Relaxed point defects in Sr2Ga2Ge2O (P63/mmc)

Each is one defect in a periodic cell, named by the atoms that it adds and removes. Nearby atoms may have rearranged, and its site needn't be the most stable one. Unless it was free, the lattice is the bulk crystal's, which may come from another functional.

Ga in place of one O atom (Ga29Ge28O13Sr28, charge +3), relaxed in r2SCAN+rVV10:
98
Lattice="-8.4742 7.3389 0 -10.5928 -3.6694 0 -2.1186 3.6694 19.2653" pbc="T T T"
Ge -12.702 4.895 2.037
Ge -8.473 -2.442 2.12
Ge -14.813 1.217 2.083
Ge -10.583 1.211 2.121
Ge -6.354 1.214 2.073
Ge -2.102 1.228 2.116
Ge -8.469 4.907 2.08
Ga -6.307 -1.244 2.672
Ga -16.893 2.446 2.684
Ga -4.226 2.425 2.679
Ga -12.674 2.481 2.669
Ga -8.453 2.481 2.673
Ga -10.598 6.115 2.668
Ga -10.557 -1.218 2.846
Sr -12.848 0.115 4.684
Sr -8.272 0.105 4.691
Sr -8.476 7.16 4.688
Sr -4.218 0.011 4.785
O -4.233 2.443 4.846
O -8.453 2.493 4.845
Sr -14.816 3.678 4.782
Sr -10.576 3.676 4.78
Sr -6.332 3.679 4.78
O -14.768 6.095 4.842
O -16.913 2.453 4.855
O -12.689 2.507 4.855
O -10.622 6.109 4.857
Ga -10.565 -1.21 6.021
Ga -8.409 2.418 6.877
Ga -12.711 2.454 6.885
Ga -4.187 2.504 6.879
Ga -14.782 6.137 6.886
Ga -10.559 6.099 6.886
Ga -6.393 6.106 6.881
Ge -10.581 1.042 7.365
Ge -1.957 1.319 7.379
Ge -17.103 4.991 7.37
Ge -6.284 1.224 7.511
Ge -14.869 1.27 7.529
Ge -8.499 4.833 7.535
Ge -12.704 4.886 7.581
Ga -10.574 -1.209 8.647
Sr -10.622 3.616 9.607
Sr -14.862 3.724 9.602
Sr -6.351 3.664 9.624
Sr -12.656 7.338 9.607
Sr -12.989 0.156 9.746
Sr -8.172 0.146 9.757
Sr -8.484 7.023 9.75
Ge -19.072 6.117 11.507
Ge -4.279 2.428 11.718
Ge -12.741 2.485 11.722
Ge -8.472 2.475 11.726
Ge -14.781 6.108 11.715
Ge -10.626 6.069 11.712
Ge -6.335 6.087 11.72
Ga -10.627 1.239 12.291
Ga -16.944 4.875 12.283
Ga -10.638 8.534 12.29
Ga -14.863 1.221 12.392
Ga -6.369 1.215 12.398
Ga -12.734 4.884 12.395
Ga -8.505 4.875 12.396
O -10.612 1.133 14.316
O -17.019 4.916 14.306
O -10.547 8.572 14.317
Sr -12.748 -0.005 14.419
O -6.343 1.204 14.424
Sr -10.616 3.616 14.433
Sr -14.875 3.686 14.434
O -12.723 4.874 14.433
O -8.504 4.857 14.421
O -4.264 4.894 14.414
Sr -16.943 7.34 14.425
Sr -12.687 7.336 14.44
Sr -8.484 7.304 14.422
Sr -6.372 3.656 14.465
Ga -10.62 1.198 16.483
Ga -16.99 4.896 16.487
Ga -12.736 4.884 16.487
Ga -8.513 4.881 16.503
Ga -4.26 4.897 16.495
Ga -14.845 8.547 16.509
Ga -10.599 8.564 16.485
Ge -12.705 2.436 17.112
Ge -8.488 2.434 17.116
Ge -19.074 6.115 17.116
Ge -14.845 6.101 17.122
Ge -10.597 6.124 17.119
Ge -6.366 6.129 17.111
Ge -12.696 9.786 17.114
Sr -12.708 0.016 19.235
Sr -14.813 3.656 19.222
Sr -10.603 3.664 19.222
Sr -6.36 3.677 19.181
Sr -16.946 7.331 19.21
Sr -12.701 7.334 19.196
Sr -8.472 7.333 19.217

Ga in place of one O atom (Ga29Ge28O13Sr28, charge -1), loosely relaxed in r2SCAN+rVV10:
98
Lattice="-8.4742 7.3389 0 -10.5928 -3.6694 0 -2.1186 3.6694 19.2653" pbc="T T T"
Sr -10.606 3.64 0.042
Sr -6.391 3.661 0.004
Sr -8.599 -0.061 0.053
Sr -14.885 3.671 0.093
Ga -10.962 -1.411 1.907
Ge -2.536 1.071 1.944
Ge -14.873 1.225 2.131
Ge -6.415 1.198 2.113
Ge -12.673 4.856 2.077
Ge -8.469 4.939 2.105
Ge -8.504 -2.329 2.314
Ge -10.579 1.162 2.388
Ga -6.237 -1.239 2.747
Ga -12.71 2.422 2.742
Ga -4.367 2.446 2.738
Ga -16.938 2.502 2.717
Ga -8.457 2.476 2.745
Ga -10.612 6.056 2.721
Ga -10.075 -0.962 4.014
Sr -12.805 0.027 4.767
Sr -4.074 0.049 4.845
O -12.744 2.471 4.85
Sr -10.595 3.636 4.845
Sr -14.821 3.72 4.843
O -10.556 6.051 4.848
Sr -8.489 7.252 4.8
O -16.93 2.529 4.862
O -4.286 2.47 4.854
O -8.391 2.664 4.852
Sr -6.298 3.813 4.855
O -14.564 6.111 4.893
Sr -7.827 0.369 5.025
Ga -10.354 -1.086 6.655
Ga -16.883 2.53 6.945
Ga -12.664 2.46 6.907
Ga -4.177 2.481 6.921
Ga -10.522 6.137 6.936
Ga -8.417 2.587 6.997
Ga -14.654 6.104 6.999
Ge -1.995 1.309 7.418
Ge -10.53 1.277 7.545
Ge -14.807 1.258 7.562
Ge -6.288 1.279 7.622
Ge -12.606 4.889 7.629
Ge -16.862 4.964 7.57
Ge -8.413 4.982 7.611
Sr -12.665 0.022 9.587
Sr -8.47 0.023 9.627
Sr -12.646 7.374 9.633
Sr -8.44 7.415 9.612
Sr -14.804 3.692 9.655
Sr -10.555 3.686 9.684
Sr -6.322 3.713 9.676
Ge -12.725 2.458 11.725
Ge -8.474 2.456 11.74
Ge -4.224 2.459 11.741
Ge -19.075 6.132 11.72
Ge -14.83 6.142 11.716
Ge -10.589 6.138 11.719
Ge -6.372 6.138 11.745
Ga -14.865 1.232 12.378
Ga -10.63 1.226 12.373
Ga -6.379 1.229 12.38
Ga -16.975 4.915 12.376
Ga -12.743 4.913 12.373
Ga -8.515 4.899 12.38
Ga -10.607 8.565 12.381
Sr -12.76 -0.018 14.449
O -10.645 1.195 14.415
O -16.971 4.902 14.439
O -12.749 4.899 14.431
O -10.601 8.534 14.447
O -6.395 1.209 14.451
Sr -10.654 3.645 14.453
Sr -14.861 3.664 14.452
Sr -6.408 3.664 14.451
O -8.539 4.868 14.454
O -4.288 4.876 14.451
Sr -16.995 7.343 14.451
Sr -12.736 7.343 14.457
Sr -8.486 7.324 14.453
Ga -10.679 1.199 16.53
Ga -17.005 4.895 16.53
Ga -12.779 4.894 16.532
Ga -8.57 4.869 16.526
Ga -4.315 4.876 16.523
Ga -14.897 8.543 16.516
Ga -10.634 8.537 16.533
Ge -12.764 2.44 17.095
Ge -8.569 2.4 17.144
Ge -6.434 6.108 17.118
Ge -12.747 9.744 17.127
Ge -19.097 6.104 17.162
Ge -14.87 6.115 17.176
Ge -10.646 6.09 17.182
Sr -6.507 3.582 19.083
Sr -14.948 3.628 19.19
Sr -2.193 3.646 19.188

Ga in place of one O atom (Ga29Ge28O13Sr28, charge +2, atomic moments summing to 0.5 μB), relaxed in r2SCAN+rVV10:
98
Lattice="-8.4742 7.3389 0 -10.5928 -3.6694 0 -2.1186 3.6694 19.2653" pbc="T T T"
Sr -4.195 0.021 0.022
Sr -10.613 3.641 0.021
Sr -14.853 3.721 0.043
Sr -6.366 3.679 0.008
Ga -10.577 -1.191 1.039
Ge -6.316 1.231 2.12
Ge -14.857 1.262 2.108
Ge -12.695 4.904 2.069
Ge -8.5 4.873 2.109
Ge -8.584 -2.349 2.27
Ge -10.581 1.106 2.311
Ge -2.016 1.304 2.261
Ga -12.703 2.467 2.747
Ga -6.304 -1.194 2.756
Ga -8.428 2.442 2.753
Ga -16.97 2.45 2.751
Ga -4.212 2.493 2.767
Ga -10.568 6.117 2.756
Ga -10.569 -1.206 3.609
O -16.91 2.459 4.797
O -12.711 2.523 4.794
O -8.446 2.507 4.812
O -4.251 2.462 4.82
Sr -14.827 3.705 4.841
Sr -10.58 3.674 4.846
O -14.757 6.126 4.816
O -10.62 6.104 4.817
Sr -4.203 0.03 4.855
Sr -12.851 0.123 4.936
Sr -8.279 0.114 4.934
Sr -6.339 3.696 4.851
Sr -8.474 7.166 4.939
Ga -10.563 -1.204 6.786
Ga -16.893 2.46 6.945
Ga -12.684 2.498 6.949
Ga -8.454 2.496 6.949
Ga -4.23 2.441 6.95
Ga -14.778 6.114 6.951
Ga -10.597 6.12 6.957
Ge -10.587 1.223 7.505
Ge -2.096 1.242 7.519
Ge -16.951 4.916 7.508
Ge -14.815 1.231 7.56
Ge -6.362 1.23 7.567
Ge -12.704 4.904 7.602
Ge -8.465 4.922 7.566
Sr -12.696 0.008 9.661
Sr -8.485 0.001 9.667
Sr -14.834 3.684 9.685
Sr -10.586 3.685 9.683
Sr -6.359 3.682 9.682
Sr -12.71 7.355 9.691
Sr -8.473 7.364 9.677
Ge -12.715 2.457 11.763
Ge -8.483 2.455 11.755
Ge -4.241 2.47 11.761
Ge -19.076 6.135 11.767
Ge -14.833 6.126 11.756
Ge -10.6 6.127 11.758
Ge -6.358 6.129 11.763
Ga -14.847 1.237 12.399
Ga -10.622 1.236 12.403
Ga -6.381 1.228 12.389
Ga -16.974 4.905 12.389
Ga -12.739 4.893 12.394
Ga -8.499 4.897 12.386
Ga -10.623 8.573 12.389
O -6.369 1.22 14.45
Sr -12.727 7.326 14.449
Sr -8.493 7.342 14.438
Sr -12.721 0.005 14.472
O -10.626 1.243 14.514
Sr -14.854 3.676 14.472
Sr -10.605 3.68 14.47
Sr -6.352 3.676 14.452
O -16.969 4.895 14.467
O -12.731 4.863 14.514
O -8.479 4.886 14.474
O -4.228 4.906 14.525
Sr -16.975 7.352 14.455
O -10.614 8.562 14.465
Ga -16.98 4.903 16.511
Ga -8.495 4.901 16.506
Ga -14.853 8.567 16.497
Ga -10.62 8.571 16.506
Ga -10.593 1.227 16.573
Ga -12.747 4.926 16.566
Ga -4.278 4.885 16.573
Ge -12.707 2.463 17.222
Ge -8.433 2.451 17.17
Ge -19.048 6.113 17.163
Ge -6.393 6.118 17.163
Ge -14.857 6.162 17.165
Ge -10.596 6.163 17.155
Ge -12.74 9.759 17.162
Sr -10.349 3.814 19.131
Sr -10.609 10.781 19.143
Sr -15.049 3.808 19.152

Ga in place of one Ge atom (Ga29Ge27O14Sr28, charge -1), relaxed in r2SCAN+rVV10:
98
Lattice="-8.4742 7.3389 0 -10.5928 -3.6694 0 -2.1186 3.6694 19.2653" pbc="T T T"
Ge -8.464 -2.441 2.079
Ge -14.822 1.227 2.072
Ge -10.584 1.226 2.08
Ge -6.345 1.228 2.081
Ge -2.109 1.226 2.078
Ge -12.702 4.892 2.08
Ge -8.464 4.896 2.076
Ga -10.564 -1.215 2.736
Ga -6.324 -1.214 2.744
Ga -16.917 2.455 2.738
Ga -12.684 2.45 2.741
Ga -8.444 2.453 2.742
Ga -4.205 2.458 2.741
Ga -10.562 6.123 2.74
O -10.573 -1.206 4.806
Sr -12.691 0.011 4.827
Sr -8.456 0.012 4.826
Sr -4.213 0.015 4.821
O -16.931 2.464 4.806
O -12.697 2.465 4.81
O -8.451 2.464 4.808
O -4.22 2.467 4.809
Sr -14.814 3.684 4.821
Sr -10.572 3.675 4.822
Sr -6.337 3.684 4.821
O -14.807 6.138 4.81
O -10.573 6.127 4.806
Sr -8.456 7.352 4.824
Ga -10.561 -1.214 6.897
Ga -12.683 2.451 6.894
Ga -8.448 2.453 6.897
Ga -4.209 2.453 6.894
Ga -14.802 6.124 6.897
Ga -10.566 6.12 6.893
Ga -6.322 6.121 6.893
Ge -14.821 1.222 7.542
Ge -10.585 1.232 7.531
Ge -6.349 1.224 7.535
Ge -2.113 1.22 7.53
Ge -16.934 4.89 7.533
Ge -12.705 4.892 7.529
Ge -8.465 4.894 7.534
Sr -12.704 -0.007 9.661
Sr -8.489 -0.002 9.672
Sr -14.828 3.67 9.657
Sr -10.593 3.664 9.655
Sr -6.351 3.67 9.663
Sr -12.71 7.342 9.659
Sr -8.465 7.356 9.66
Ge -4.249 2.428 11.748
Ge -12.719 2.454 11.743
Ge -8.494 2.458 11.743
Ga -19.074 6.117 11.668
Ge -14.832 6.112 11.739
Ge -10.603 6.12 11.739
Ge -6.344 6.121 11.742
Ga -10.628 1.171 12.339
Ga -17.008 4.914 12.345
Ga -14.854 1.203 12.368
Ga -6.397 1.221 12.367
Ga -12.736 4.892 12.37
Ga -8.49 4.899 12.364
Ga -10.577 8.583 12.357
Sr -12.715 -0.014 14.427
Sr -14.851 3.659 14.415
Sr -10.606 3.652 14.412
Sr -6.376 3.66 14.434
Sr -16.984 7.319 14.422
Sr -12.725 7.337 14.416
Sr -8.487 7.344 14.423
O -10.611 1.216 14.485
O -6.385 1.205 14.453
O -16.955 4.87 14.487
O -12.726 4.88 14.46
O -8.49 4.885 14.458
O -4.251 4.871 14.456
O -10.615 8.541 14.481
Ga -10.623 1.224 16.52
Ga -16.974 4.883 16.521
Ga -12.738 4.888 16.511
Ga -8.504 4.894 16.515
Ga -4.263 4.885 16.514
Ga -14.862 8.556 16.512
Ga -10.621 8.553 16.522
Ge -12.724 2.449 17.18
Ge -8.48 2.453 17.175
Ge -19.074 6.117 17.188
Ge -14.834 6.118 17.172
Ge -10.603 6.112 17.178
Ge -6.36 6.109 17.179
Ge -12.722 9.782 17.173
Sr -12.713 0.006 19.24
Sr -14.835 3.666 19.243
Sr -10.599 3.669 19.244
Sr -6.348 3.68 19.249
Sr -16.954 7.332 19.239
Sr -12.704 7.34 19.243
Sr -8.469 7.343 19.24

Ga in place of one Sr atom (Ga29Ge28O14Sr27, charge +1), loosely relaxed in r2SCAN+rVV10:
98
Lattice="-8.4742 7.3389 0 -10.5928 -3.6694 0 -2.1186 3.6694 19.2653" pbc="T T T"
Sr -4.223 0.012 -0.002
Sr -12.744 0.071 0.007
Sr -14.91 3.671 0.003
Sr -6.396 3.728 0.002
Ge -8.607 -2.497 2.035
Ge -14.828 1.245 2.085
Ge -10.569 1.24 2.074
Ge -6.367 1.208 2.05
Ge -1.972 1.173 2.062
Ge -12.712 4.891 2.07
Ge -8.47 4.906 2.066
Ga -4.213 2.448 2.641
Ga -6.373 -1.243 2.674
Ga -16.968 2.431 2.743
Ga -12.662 2.459 2.741
Ga -8.434 2.484 2.735
Ga -10.54 -1.169 2.775
Ga -10.545 6.079 2.751
O -4.143 2.392 4.671
O -10.566 -1.191 4.818
Sr -12.687 0.023 4.812
Sr -8.447 0.041 4.823
Sr -4.265 -0.043 4.772
O -16.936 2.451 4.805
O -12.667 2.466 4.806
O -8.426 2.481 4.822
Sr -14.806 3.649 4.799
Sr -10.549 3.679 4.828
Sr -6.287 3.655 4.799
O -14.868 6.085 4.766
O -10.579 6.146 4.8
Sr -8.453 7.356 4.814
Ga -10.554 -1.215 6.886
Ga -12.666 2.447 6.884
Ga -4.183 2.415 6.853
Ga -8.426 2.462 6.889
Ga -14.818 6.097 6.866
Ga -10.568 6.119 6.881
Ga -6.328 6.107 6.877
Ge -14.813 1.194 7.482
Ge -10.564 1.221 7.536
Ge -6.329 1.209 7.493
Ge -2.101 1.215 7.514
Ge -16.942 4.878 7.533
Ge -12.708 4.888 7.51
Ge -8.468 4.896 7.534
Sr -12.702 -0.001 9.622
Sr -8.455 -0.007 9.638
Sr -14.819 3.652 9.616
Sr -10.581 3.656 9.631
Sr -6.351 3.658 9.616
Sr -12.711 7.325 9.625
Sr -8.473 7.325 9.641
Ge -12.711 2.43 11.738
Ge -4.236 2.44 11.718
Ge -19.073 6.106 11.731
Ge -6.36 6.116 11.715
Ge -8.459 2.428 11.753
Ge -14.812 6.099 11.77
Ge -10.615 6.096 11.765
Ga -14.861 1.213 12.355
Ga -10.607 1.205 12.385
Ga -6.344 1.207 12.397
Ga -12.734 4.84 12.399
Ga -16.971 4.887 12.378
Ga -8.495 4.885 12.37
Ga -10.629 8.55 12.385
Sr -12.731 -0.016 14.433
Sr -6.39 3.648 14.423
Sr -14.874 3.656 14.448
O -16.97 4.886 14.446
O -4.268 4.87 14.416
Sr -8.493 7.339 14.442
O -10.604 1.198 14.464
O -6.295 1.209 14.505
Sr -10.574 3.649 14.464
O -8.479 4.893 14.451
Sr -16.922 7.337 14.455
Sr -12.705 7.253 14.472
O -10.635 8.543 14.463
O -12.724 4.767 14.586
Ga -10.587 1.154 16.512
Ga -16.992 4.905 16.526
Ga -8.486 4.9 16.526
Ga -4.32 4.883 16.457
Ga -10.59 8.567 16.523
Ga -12.736 4.896 16.624
Ga -14.822 8.565 16.579
Ge -12.743 2.29 17.178
Ge -8.475 2.452 17.176
Ge -4.125 2.541 17.22
Ge -19.084 6.112 17.181
Ge -14.842 6.121 17.21
Ge -10.587 6.114 17.204
Ge -6.357 6.123 17.185
Ga -13.185 0.679 19.234
Sr -10.607 3.645 19.247
Sr -12.669 7.398 19.262

Ga in place of one Sr atom (Ga29Ge28O14Sr27, charge -1), loosely relaxed in r2SCAN+rVV10:
98
Lattice="-8.4742 7.3389 0 -10.5928 -3.6694 0 -2.1186 3.6694 19.2653" pbc="T T T"
Sr -4.209 0.022 0.001
Sr -10.57 3.707 0.003
Sr -6.387 3.698 0
Ge -8.525 -2.48 2.028
Ge -2.068 1.195 2.041
Ge -14.819 1.218 2.082
Ge -10.585 1.22 2.09
Ge -6.357 1.222 2.083
Ge -12.717 4.897 2.088
Ge -8.471 4.929 2.065
Ga -10.57 -1.233 2.733
Ga -6.367 -1.237 2.719
Ga -12.683 2.447 2.731
Ga -4.194 2.426 2.708
Ga -16.932 2.452 2.72
Ga -8.448 2.473 2.728
Ga -10.562 6.124 2.717
O -10.575 -1.216 4.831
Sr -12.693 0.005 4.799
Sr -8.466 0.023 4.801
Sr -4.242 -0.006 4.794
O -4.209 2.445 4.808
O -16.929 2.46 4.814
O -12.691 2.46 4.824
O -8.451 2.471 4.835
Sr -14.812 3.674 4.806
Sr -10.572 3.683 4.805
Sr -6.325 3.674 4.793
O -14.841 6.119 4.831
O -10.588 6.134 4.818
Sr -8.462 7.339 4.796
Ga -10.563 -1.224 6.887
Ga -12.681 2.449 6.887
Ga -4.206 2.441 6.878
Ga -8.442 2.461 6.89
Ga -14.816 6.115 6.89
Ga -10.57 6.122 6.882
Ga -6.329 6.117 6.878
Ge -14.822 1.217 7.521
Ge -10.58 1.222 7.529
Ge -6.347 1.221 7.528
Ge -2.112 1.219 7.535
Ge -16.946 4.884 7.543
Ge -12.708 4.891 7.529
Ge -8.469 4.9 7.537
Sr -12.712 0 9.62
Sr -8.475 0.002 9.626
Sr -14.826 3.661 9.63
Sr -10.596 3.663 9.628
Sr -6.351 3.669 9.624
Sr -12.714 7.348 9.631
Sr -8.472 7.341 9.636
Ge -12.715 2.441 11.718
Ge -8.476 2.447 11.723
Ge -4.236 2.457 11.715
Ge -19.074 6.12 11.72
Ge -14.836 6.121 11.729
Ge -10.603 6.116 11.733
Ge -6.365 6.121 11.733
Ga -14.855 1.224 12.375
Ga -10.614 1.218 12.377
Ga -6.367 1.228 12.372
Ga -16.978 4.898 12.373
Ga -12.743 4.878 12.369
Ga -8.503 4.887 12.375
Ga -10.621 8.563 12.377
O -10.596 1.206 14.432
O -6.344 1.22 14.424
O -16.976 4.894 14.444
O -12.734 4.867 14.427
O -8.493 4.877 14.438
O -4.253 4.878 14.438
O -10.609 8.555 14.432
Sr -12.721 -0.001 14.463
Sr -14.861 3.665 14.463
Sr -10.612 3.655 14.454
Sr -6.371 3.666 14.452
Sr -16.943 7.345 14.462
Sr -12.719 7.317 14.456
Sr -8.491 7.332 14.459
Ga -10.623 1.214 16.545
Ga -16.991 4.907 16.539
Ga -12.737 4.865 16.528
Ga -8.498 4.899 16.53
Ga -4.257 4.887 16.531
Ga -14.817 8.575 16.541
Ga -10.609 8.572 16.532
Ge -12.717 2.408 17.188
Ge -8.467 2.445 17.157
Ge -19.112 6.146 17.214
Ge -14.829 6.115 17.173
Ge -10.602 6.12 17.165
Ge -6.363 6.121 17.188
Ge -12.656 9.818 17.225
Ga -12.715 0.008 19.261
Sr -14.801 3.633 19.251
Sr -10.601 3.64 19.26
Sr -16.987 7.323 19.259
